Relaxed crystal structures

Co6Pt (R-3), relaxed in r2SCAN:
{"group": "R-3", "cell": {"a": 6.706, "c": 6.23}, "sites": [["Pt", "3a", 0, 0, 0], ["Co", "18f", 0.1417, 0.4324, 0.0068]]}

Co6Ni (R-3), relaxed in r2SCAN:
{"group": "R-3", "cell": {"a": 6.552, "c": 6.064}, "sites": [["Ni", "3a", 0, 0, 0], ["Co", "18f", 0.1426, 0.4287, -0.0009]]}

Co6H (R-3), relaxed in r2SCAN:
{"group": "R-3", "cell": {"a": 4.339, "c": 12.133}, "sites": [["H", "3a", 0, 0, 0], ["Co", "18f", 0.3381, -0.0006, 0.0861]]}

Co6Zn (R-3), relaxed in r2SCAN:
{"group": "R-3", "cell": {"a": 6.636, "c": 6.13}, "sites": [["Zn", "3a", 0, 0, 0], ["Co", "18f", 0.1403, 0.4302, 0.0029]]}

Mn3Co4 (R-3), relaxed in r2SCAN:
{"group": "R-3", "cell": {"a": 10.657, "c": 4.924}, "sites": [["Co", "3a", 0, 0, 0], ["Co", "3b", 0, 0, 0.5], ["Mn", "18f", 0.1414, 0.4266, 0.0033], ["Co", "18f", 0.1465, 0.4329, 0.503]]}

Mn3Co3Zn (R-3), relaxed in r2SCAN:
{"group": "R-3", "cell": {"a": 10.797, "c": 4.98}, "sites": [["Zn", "3a", 0, 0, 0], ["Zn", "3b", 0, 0, 0.5], ["Mn", "18f", 0.1375, 0.4215, -0.0071], ["Co", "18f", 0.1441, 0.4286, 0.4952]]}

MnCo6 (R-3), relaxed in r2SCAN:
{"group": "R-3", "cell": {"a": 6.646, "c": 6.176}, "sites": [["Mn", "3a", 0, 0, 0], ["Co", "18f", 0.1391, 0.4303, 0.0041]]}
